Relaxed structures from a DFT study of NbCp(CO)3 adsorbed on Si-terminated NbSi2(10-12)

They can include metastable forms and reference structures, such as a clean host or a free molecule. Learned potentials proposed many of the starting structures, and made any amorphous part.

A slab (C8H5Nb37O3Si80), relaxed in rev-vdW-DF2 with the first 60 atoms held:
133
Lattice="14.3393 0 0 -1.4309 14.2677 0 0 0 25" pbc="T T F"
Si 10.837 1.617 6
Si 6.56 2.243 6.037
Si -0.275 5.184 6
Si 9.787 5.81 6.037
Si 2.952 8.751 6
Si 13.014 9.377 6.037
Si 6.179 12.318 6
Si 1.902 12.944 6.037
Si 13.782 0.504 6.487
Si 2.67 4.071 6.487
Si 5.897 7.638 6.487
Si 9.124 11.205 6.487
Nb 8.364 0.541 6.881
Si 4.105 1.081 6.863
Nb 11.592 4.108 6.881
Si 7.332 4.648 6.863
Nb 0.479 7.675 6.881
Si 10.559 8.215 6.863
Nb 3.706 11.241 6.881
Si -0.553 11.782 6.863
Nb 0.284 2.986 7.313
Nb 3.511 6.553 7.313
Nb 6.738 10.12 7.313
Nb 9.965 13.687 7.313
Nb 1.702 0.082 7.744
Nb 4.929 3.648 7.744
Nb 8.156 7.215 7.744
Nb 11.384 10.782 7.744
Si 9.119 3.031 7.763
Si 12.346 6.598 7.763
Si 1.234 10.165 7.763
Si 4.461 13.732 7.763
Si 12.238 1.901 8.138
Si 1.126 5.468 8.138
Si 4.353 9.035 8.138
Si 7.58 12.602 8.138
Si 6.803 2.023 8.588
Si 2.526 2.649 8.626
Si 10.03 5.59 8.588
Si 5.753 6.216 8.626
Si 13.257 9.157 8.588
Si 8.981 9.783 8.626
Si 2.145 12.724 8.588
Si 12.208 13.35 8.626
Si 9.748 0.911 9.076
Si 12.975 4.478 9.076
Si 1.863 8.045 9.076
Si 5.09 11.611 9.076
Nb 4.331 0.947 9.47
Si 0.071 1.487 9.451
Nb 7.558 4.514 9.47
Si 3.298 5.054 9.451
Nb 10.785 8.081 9.47
Si 6.525 8.621 9.451
Nb -0.327 11.648 9.47
Si 9.753 12.188 9.451
Nb 10.589 3.393 9.901
Nb -0.523 6.959 9.901
Nb 2.704 10.526 9.901
Nb 5.931 14.093 9.901
Nb 12.011 0.488 10.319
Si 5.087 3.436 10.317
Nb 0.893 4.062 10.307
Si 8.307 6.989 10.316
Nb 4.126 7.624 10.303
Si 11.541 10.565 10.331
Nb 7.336 11.188 10.341
Si 0.436 14.158 10.305
Si 8.226 2.306 10.705
Si 11.455 5.866 10.706
Si 0.343 9.419 10.69
Si 3.572 13.006 10.742
Si 2.733 2.448 11.238
Si 12.833 3.06 11.172
Si 5.951 5.993 11.244
Si 1.726 6.624 11.18
Si 9.221 9.554 11.167
Si 4.945 10.192 11.176
Si 8.187 13.755 11.18
Si 12.45 13.164 11.258
Si 5.727 1.349 11.672
Si 8.938 4.877 11.698
Si 12.145 8.456 11.717
Si 1.057 12.062 11.655
Nb 0.325 1.396 12.023
Nb 3.541 4.954 12.036
Nb 6.751 8.496 12.037
Nb 10.051 12.053 12.099
Si 10.472 1.893 12.218
Si 13.679 5.45 12.207
Si 2.622 8.982 12.212
Si 5.771 12.63 12.202
Nb 3.368 0.231 12.371
Nb 6.582 3.773 12.401
Nb 9.798 7.298 12.39
Nb 13.035 10.934 12.459
Nb 7.971 0.878 12.843
Nb 0.076 7.994 12.836
Nb 11.194 4.45 12.862
Si 12.292 0.251 12.959
Si 1.175 3.767 12.958
Si 4.421 7.361 12.95
Si 7.68 10.899 13.011
Nb 3.266 11.621 12.996
Si 4.195 2.636 13.198
Si 7.426 6.175 13.196
Si -0.39 13.412 13.262
Si 9.787 9.639 13.516
Si 0.984 10.345 13.459
Si 12.83 2.623 13.578
Si 8.919 3.287 13.592
Si 1.664 6.121 13.573
Si 12.156 6.84 13.605
Si 5.027 9.775 13.569
Si 8.106 13.267 13.588
Si 4.244 14.107 13.597
C 11.101 11.04 13.684
O 12.097 11.055 14.54
C 1.692 11.708 14.821
O 2.869 11.783 15.23
Nb -0.363 11.652 15.405
C -0.189 13.682 15.698
O 1.379 0.5 16.11
H 13.162 8.83 16.403
H 1.438 9.451 16.661
C -0.776 9.738 16.849
C 0.6 10.075 16.964
C 12.804 10.827 17.371
H 11.719 10.891 17.397
C 0.693 11.374 17.549
C -0.632 11.828 17.812
H 1.612 11.914 17.759
H -0.902 12.779 18.265

A slab (C8H5Nb37O3Si80), relaxed in rev-vdW-DF2 with the first 60 atoms held:
133
Lattice="14.3393 0 0 -1.4309 14.2677 0 0 0 25" pbc="T T F"
Si 10.837 1.617 6
Si 6.56 2.243 6.037
Si -0.275 5.184 6
Si 9.787 5.81 6.037
Si 2.952 8.751 6
Si 13.014 9.377 6.037
Si 6.179 12.318 6
Si 1.902 12.944 6.037
Si 13.782 0.504 6.487
Si 2.67 4.071 6.487
Si 5.897 7.638 6.487
Si 9.124 11.205 6.487
Nb 8.364 0.541 6.881
Si 4.105 1.081 6.863
Nb 11.592 4.108 6.881
Si 7.332 4.648 6.863
Nb 0.479 7.675 6.881
Si 10.559 8.215 6.863
Nb 3.706 11.241 6.881
Si -0.553 11.782 6.863
Nb 0.284 2.986 7.313
Nb 3.511 6.553 7.313
Nb 6.738 10.12 7.313
Nb 9.965 13.687 7.313
Nb 1.702 0.082 7.744
Nb 4.929 3.648 7.744
Nb 8.156 7.215 7.744
Nb 11.384 10.782 7.744
Si 9.119 3.031 7.763
Si 12.346 6.598 7.763
Si 1.234 10.165 7.763
Si 4.461 13.732 7.763
Si 12.238 1.901 8.138
Si 1.126 5.468 8.138
Si 4.353 9.035 8.138
Si 7.58 12.602 8.138
Si 6.803 2.023 8.588
Si 2.526 2.649 8.626
Si 10.03 5.59 8.588
Si 5.753 6.216 8.626
Si 13.257 9.157 8.588
Si 8.981 9.783 8.626
Si 2.145 12.724 8.588
Si 12.208 13.35 8.626
Si 9.748 0.911 9.076
Si 12.975 4.478 9.076
Si 1.863 8.045 9.076
Si 5.09 11.611 9.076
Nb 4.331 0.947 9.47
Si 0.071 1.487 9.451
Nb 7.558 4.514 9.47
Si 3.298 5.054 9.451
Nb 10.785 8.081 9.47
Si 6.525 8.621 9.451
Nb -0.327 11.648 9.47
Si 9.753 12.188 9.451
Nb 10.589 3.393 9.901
Nb -0.523 6.959 9.901
Nb 2.704 10.526 9.901
Nb 5.931 14.093 9.901
Nb 12.01 0.487 10.303
Si 5.088 3.446 10.319
Nb 0.892 4.064 10.307
Si 8.311 7.001 10.317
Nb 4.122 7.629 10.3
Si 11.543 10.561 10.32
Nb 7.351 11.191 10.309
Si 0.421 14.123 10.321
Si 8.212 2.29 10.728
Si 11.444 5.88 10.7
Si 0.333 9.442 10.708
Si 3.563 13.005 10.715
Si 2.717 2.424 11.211
Si 12.843 3.059 11.168
Si 1.724 6.641 11.18
Si 9.183 9.561 11.249
Si 4.954 10.184 11.172
Si 8.185 13.751 11.166
Si 5.952 6 11.276
Si 12.411 13.13 11.251
Si 5.7 1.342 11.658
Si 8.92 4.908 11.706
Si 12.161 8.464 11.704
Si 1.041 12.031 11.714
Nb 0.304 1.378 12.042
Nb 3.526 4.948 12.028
Nb 6.772 8.509 12.038
Nb 9.995 12.084 12.039
Si 10.467 1.896 12.205
Si 13.701 5.463 12.203
Si 2.575 9.02 12.209
Si 5.856 12.561 12.219
Nb 3.339 0.219 12.414
Nb 9.807 7.338 12.4
Nb 13.034 10.904 12.407
Nb 6.572 3.738 12.484
Nb 11.22 4.471 12.829
Si 12.269 0.25 12.937
Nb 7.939 0.919 12.913
Si 1.17 3.778 12.948
Si 4.402 7.35 12.928
Nb 0.077 8.019 12.855
Nb 3.298 11.537 12.857
Si 7.648 10.916 12.958
Si 4.101 2.651 13.197
Si 10.651 9.773 13.207
Si -0.473 13.332 13.218
Si 7.411 6.2 13.29
Si 4.212 13.877 13.436
Si 12.836 2.635 13.568
Si 1.645 6.135 13.573
Si 12.162 6.859 13.585
Si 4.954 9.741 13.576
Si 1.029 10.42 13.603
Si 8.235 13.377 13.562
Si 8.989 3.391 13.674
C 6.946 2.632 14.306
O 6.887 1.464 14.819
H 4.288 5.221 15.197
Nb 7.318 4.597 15.473
C 8.716 6.125 15.685
C 5.008 5.067 15.998
O 9.42 7.007 15.962
C 8.818 3.424 16.317
H 4.876 2.858 16.369
H 5.79 7.139 16.365
C 5.313 3.823 16.619
C 5.809 6.078 16.603
O 9.592 2.788 16.9
C 6.305 4.058 17.607
C 6.62 5.448 17.599
H 6.744 3.308 18.26
H 7.329 5.946 18.256

A slab (C8H5Nb37O3Si80), relaxed in rev-vdW-DF2 with the first 60 atoms held:
133
Lattice="14.3393 0 0 -1.4309 14.2677 0 0 0 25" pbc="T T F"
Si 10.837 1.617 6
Si 6.56 2.243 6.037
Si -0.275 5.184 6
Si 9.787 5.81 6.037
Si 2.952 8.751 6
Si 13.014 9.377 6.037
Si 6.179 12.318 6
Si 1.902 12.944 6.037
Si 13.782 0.504 6.487
Si 2.67 4.071 6.487
Si 5.897 7.638 6.487
Si 9.124 11.205 6.487
Nb 8.364 0.541 6.881
Si 4.105 1.081 6.863
Nb 11.592 4.108 6.881
Si 7.332 4.648 6.863
Nb 0.479 7.675 6.881
Si 10.559 8.215 6.863
Nb 3.706 11.241 6.881
Si -0.553 11.782 6.863
Nb 0.284 2.986 7.313
Nb 3.511 6.553 7.313
Nb 6.738 10.12 7.313
Nb 9.965 13.687 7.313
Nb 1.702 0.082 7.744
Nb 4.929 3.648 7.744
Nb 8.156 7.215 7.744
Nb 11.384 10.782 7.744
Si 9.119 3.031 7.763
Si 12.346 6.598 7.763
Si 1.234 10.165 7.763
Si 4.461 13.732 7.763
Si 12.238 1.901 8.138
Si 1.126 5.468 8.138
Si 4.353 9.035 8.138
Si 7.58 12.602 8.138
Si 6.803 2.023 8.588
Si 2.526 2.649 8.626
Si 10.03 5.59 8.588
Si 5.753 6.216 8.626
Si 13.257 9.157 8.588
Si 8.981 9.783 8.626
Si 2.145 12.724 8.588
Si 12.208 13.35 8.626
Si 9.748 0.911 9.076
Si 12.975 4.478 9.076
Si 1.863 8.045 9.076
Si 5.09 11.611 9.076
Nb 4.331 0.947 9.47
Si 0.071 1.487 9.451
Nb 7.558 4.514 9.47
Si 3.298 5.054 9.451
Nb 10.785 8.081 9.47
Si 6.525 8.621 9.451
Nb -0.327 11.648 9.47
Si 9.753 12.188 9.451
Nb 10.589 3.393 9.901
Nb -0.523 6.959 9.901
Nb 2.704 10.526 9.901
Nb 5.931 14.093 9.901
Nb 12.011 0.497 10.305
Si 5.083 3.421 10.322
Nb 0.893 4.063 10.31
Si 8.312 7.005 10.33
Nb 4.12 7.645 10.315
Si 11.549 10.564 10.317
Nb 7.345 11.191 10.335
Si 0.435 14.128 10.321
Si 8.222 2.291 10.709
Si 11.461 5.853 10.723
Si 0.323 9.444 10.7
Si 3.555 13.01 10.707
Si 12.841 3.065 11.162
Si 1.725 6.633 11.163
Si 9.188 9.554 11.182
Si 4.962 10.211 11.236
Si 12.422 13.131 11.239
Si 8.178 13.738 11.154
Si 2.723 2.428 11.258
Si 5.938 6.015 11.261
Si 5.69 1.316 11.721
Si 8.933 4.869 11.66
Si 12.157 8.474 11.731
Si 1.027 12.033 11.707
Nb 0.298 1.38 12.049
Nb 3.534 4.951 12.045
Nb 10.011 12.084 12.036
Nb 6.77 8.523 12.067
Si 2.501 9.029 12.14
Si 10.516 1.895 12.208
Si 13.709 5.453 12.18
Si 5.774 12.584 12.21
Nb 3.343 0.206 12.416
Nb 6.579 3.768 12.398
Nb 9.857 7.301 12.428
Nb 13.018 10.901 12.418
Nb 0.099 8.037 12.846
Nb 3.269 11.581 12.824
Si 12.29 0.284 12.936
Nb 7.956 0.853 12.858
Si 1.172 3.83 12.948
Nb 11.161 4.486 12.948
Si 4.303 7.417 12.948
Si 7.754 11.14 12.988
Si 4.197 2.641 13.216
Si 7.409 6.209 13.24
Si 10.496 9.792 13.218
Si -0.478 13.335 13.218
Si 8.872 3.163 13.51
Si 12.94 2.736 13.574
Si 1.76 6.236 13.569
Si 12.304 6.859 13.623
Si 1.028 10.441 13.605
Si 8.467 13.628 13.582
Si 4.256 13.968 13.606
Si 4.791 9.681 13.721
C 7.146 9.697 14.067
C 9.968 6.243 14.217
Nb 8.369 8.111 14.893
O 5.994 10.011 14.872
O 10.125 5.313 15.003
C 6.586 7.167 15.384
O 5.619 6.714 15.856
H 10.791 9.976 15.978
C 9.969 9.356 16.326
H 8.262 10.816 16.472
H 10.931 7.35 16.561
C 8.647 9.81 16.624
C 10.05 7.978 16.667
C 8.789 7.571 17.179
C 7.927 8.722 17.169
H 6.897 8.756 17.511
H 8.539 6.584 17.56

A slab (C8H5Nb37O3Si80), relaxed in rev-vdW-DF2 with the first 60 atoms held:
133
Lattice="14.3393 0 0 -1.4309 14.2677 0 0 0 25" pbc="T T F"
Si 10.837 1.617 6
Si 6.56 2.243 6.037
Si -0.275 5.184 6
Si 9.787 5.81 6.037
Si 2.952 8.751 6
Si 13.014 9.377 6.037
Si 6.179 12.318 6
Si 1.902 12.944 6.037
Si 13.782 0.504 6.487
Si 2.67 4.071 6.487
Si 5.897 7.638 6.487
Si 9.124 11.205 6.487
Nb 8.364 0.541 6.881
Si 4.105 1.081 6.863
Nb 11.592 4.108 6.881
Si 7.332 4.648 6.863
Nb 0.479 7.675 6.881
Si 10.559 8.215 6.863
Nb 3.706 11.241 6.881
Si -0.553 11.782 6.863
Nb 0.284 2.986 7.313
Nb 3.511 6.553 7.313
Nb 6.738 10.12 7.313
Nb 9.965 13.687 7.313
Nb 1.702 0.082 7.744
Nb 4.929 3.648 7.744
Nb 8.156 7.215 7.744
Nb 11.384 10.782 7.744
Si 9.119 3.031 7.763
Si 12.346 6.598 7.763
Si 1.234 10.165 7.763
Si 4.461 13.732 7.763
Si 12.238 1.901 8.138
Si 1.126 5.468 8.138
Si 4.353 9.035 8.138
Si 7.58 12.602 8.138
Si 6.803 2.023 8.588
Si 2.526 2.649 8.626
Si 10.03 5.59 8.588
Si 5.753 6.216 8.626
Si 13.257 9.157 8.588
Si 8.981 9.783 8.626
Si 2.145 12.724 8.588
Si 12.208 13.35 8.626
Si 9.748 0.911 9.076
Si 12.975 4.478 9.076
Si 1.863 8.045 9.076
Si 5.09 11.611 9.076
Nb 4.331 0.947 9.47
Si 0.071 1.487 9.451
Nb 7.558 4.514 9.47
Si 3.298 5.054 9.451
Nb 10.785 8.081 9.47
Si 6.525 8.621 9.451
Nb -0.327 11.648 9.47
Si 9.753 12.188 9.451
Nb 10.589 3.393 9.901
Nb -0.523 6.959 9.901
Nb 2.704 10.526 9.901
Nb 5.931 14.093 9.901
Nb 12.008 0.498 10.303
Si 5.085 3.417 10.328
Nb 0.895 4.061 10.304
Si 8.306 6.988 10.319
Nb 4.125 7.62 10.304
Si 11.545 10.576 10.322
Nb 7.347 11.192 10.305
Si 0.425 14.137 10.335
Si 8.214 2.307 10.708
Si 11.444 5.872 10.713
Si 0.326 9.423 10.734
Si 3.559 13.003 10.709
Si 12.832 3.065 11.181
Si 1.725 6.613 11.164
Si 9.177 9.558 11.216
Si 4.961 10.193 11.169
Si 12.406 13.117 11.235
Si 8.182 13.773 11.178
Si 2.706 2.398 11.25
Si 5.952 5.989 11.251
Si 5.704 1.296 11.729
Si 8.923 4.892 11.711
Si 12.155 8.482 11.67
Si 1.041 12.037 11.669
Nb 0.294 1.387 12.037
Nb 3.529 4.949 12.046
Nb 6.76 8.506 12.041
Nb 9.988 12.079 12.031
Si 10.463 1.883 12.209
Si 13.736 5.429 12.223
Si 2.599 9.021 12.2
Si 5.837 12.579 12.184
Nb 6.58 3.763 12.413
Nb 9.793 7.347 12.41
Nb 3.35 0.164 12.528
Nb 13.042 10.887 12.483
Nb 3.343 11.606 12.84
Si 12.276 0.205 12.935
Nb 7.975 0.88 12.857
Si 1.175 3.788 12.95
Nb 11.175 4.409 12.859
Si 4.392 7.38 12.945
Nb 0.042 8.069 12.94
Si 7.639 10.908 12.945
Si 4.204 2.666 13.175
Si 7.413 6.198 13.213
Si 10.571 9.779 13.198
Si -0.552 13.378 13.256
Si 12.092 6.748 13.445
Si 12.787 2.574 13.581
Si 8.916 3.281 13.598
Si 1.79 6.278 13.565
Si 4.961 9.762 13.57
Si 1.134 10.493 13.602
Si 8.121 13.273 13.572
Si 4.357 13.94 13.621
C -0.819 9.854 14.424
C 1.522 13.806 14.475
O 13.394 8.656 14.855
H 10.938 11.822 15.295
Nb -0.345 11.803 15.401
O 1.338 13.445 15.613
H 12.051 14.229 15.838
C 11.717 12.012 16.029
C 1.078 10.513 16.219
C 12.314 13.282 16.302
O 1.744 9.734 16.762
H 12.067 9.983 16.932
C 12.312 11.041 16.89
C -1.065 13.087 17.335
C -1.069 11.717 17.702
H -0.407 13.851 17.743
H -0.447 11.262 18.468

A slab (C8H5Nb37O3Si80), relaxed in rev-vdW-DF2 with the first 60 atoms held:
133
Lattice="14.3393 0 0 -1.4309 14.2677 0 0 0 25" pbc="T T F"
Si 10.837 1.617 6
Si 6.56 2.243 6.037
Si -0.275 5.184 6
Si 9.787 5.81 6.037
Si 2.952 8.751 6
Si 13.014 9.377 6.037
Si 6.179 12.318 6
Si 1.902 12.944 6.037
Si 13.782 0.504 6.487
Si 2.67 4.071 6.487
Si 5.897 7.638 6.487
Si 9.124 11.205 6.487
Nb 8.364 0.541 6.881
Si 4.105 1.081 6.863
Nb 11.592 4.108 6.881
Si 7.332 4.648 6.863
Nb 0.479 7.675 6.881
Si 10.559 8.215 6.863
Nb 3.706 11.241 6.881
Si -0.553 11.782 6.863
Nb 0.284 2.986 7.313
Nb 3.511 6.553 7.313
Nb 6.738 10.12 7.313
Nb 9.965 13.687 7.313
Nb 1.702 0.082 7.744
Nb 4.929 3.648 7.744
Nb 8.156 7.215 7.744
Nb 11.384 10.782 7.744
Si 9.119 3.031 7.763
Si 12.346 6.598 7.763
Si 1.234 10.165 7.763
Si 4.461 13.732 7.763
Si 12.238 1.901 8.138
Si 1.126 5.468 8.138
Si 4.353 9.035 8.138
Si 7.58 12.602 8.138
Si 6.803 2.023 8.588
Si 2.526 2.649 8.626
Si 10.03 5.59 8.588
Si 5.753 6.216 8.626
Si 13.257 9.157 8.588
Si 8.981 9.783 8.626
Si 2.145 12.724 8.588
Si 12.208 13.35 8.626
Si 9.748 0.911 9.076
Si 12.975 4.478 9.076
Si 1.863 8.045 9.076
Si 5.09 11.611 9.076
Nb 4.331 0.947 9.47
Si 0.071 1.487 9.451
Nb 7.558 4.514 9.47
Si 3.298 5.054 9.451
Nb 10.785 8.081 9.47
Si 6.525 8.621 9.451
Nb -0.327 11.648 9.47
Si 9.753 12.188 9.451
Nb 10.589 3.393 9.901
Nb -0.523 6.959 9.901
Nb 2.704 10.526 9.901
Nb 5.931 14.093 9.901
Nb 12.008 0.483 10.317
Si 5.081 3.429 10.319
Nb 0.891 4.059 10.309
Si 8.307 6.982 10.311
Nb 4.114 7.627 10.308
Si 0.432 14.127 10.316
Si 11.543 10.565 10.359
Nb 7.347 11.195 10.355
Si 8.221 2.308 10.693
Si 11.465 5.859 10.706
Si 0.342 9.441 10.713
Si 3.558 13.007 10.711
Si 9.235 9.553 11.108
Si 2.718 2.431 11.249
Si 12.839 3.054 11.167
Si 5.951 5.998 11.235
Si 1.719 6.636 11.185
Si 4.949 10.19 11.166
Si 12.442 13.144 11.234
Si 8.175 13.737 11.188
Si 5.693 1.338 11.698
Si 8.934 4.876 11.712
Si 12.18 8.426 11.67
Si 1.047 12.024 11.714
Nb 0.303 1.372 12.049
Nb 3.535 4.956 12.041
Nb 6.806 8.531 12.041
Si 10.455 1.924 12.193
Si 13.684 5.471 12.221
Si 2.581 9.022 12.199
Nb 9.997 11.989 12.193
Si 5.729 12.666 12.19
Nb 3.346 0.213 12.407
Nb 6.574 3.772 12.398
Nb 9.794 7.285 12.384
Nb 13.077 10.911 12.446
Nb 7.966 0.921 12.823
Si 12.231 0.295 12.935
Si 1.158 3.799 12.945
Nb 11.195 4.448 12.866
Si 4.442 7.368 12.947
Nb 0.082 8.025 12.865
Nb 3.317 11.587 12.853
Si 7.409 10.965 13.064
Si 4.185 2.643 13.205
Si 7.407 6.177 13.199
Si -0.424 13.348 13.222
Si 12.868 2.679 13.578
Si 8.911 3.295 13.614
Si 1.692 6.165 13.584
Si 12.131 6.859 13.61
Si 9.33 9.488 13.565
Si 4.953 9.739 13.559
Si 1.093 10.413 13.612
Si 4.249 14.059 13.619
C 11.077 11.042 13.68
Si 8.418 13.669 13.655
O 11.987 10.512 14.344
Nb 8.893 11.56 15.274
C 6.943 12.143 15.568
H 11.76 12.805 15.572
C 8.005 9.762 15.774
O 5.873 12.454 15.893
H 11.156 0.188 16.249
O 7.456 8.811 16.152
C 10.915 12.55 16.21
C 9.835 13.416 16.549
H 11.356 10.433 16.796
C 10.708 11.302 16.864
C 8.963 12.7 17.422
C 9.503 11.4 17.618
H 8.054 13.088 17.874
H 9.075 10.621 18.244
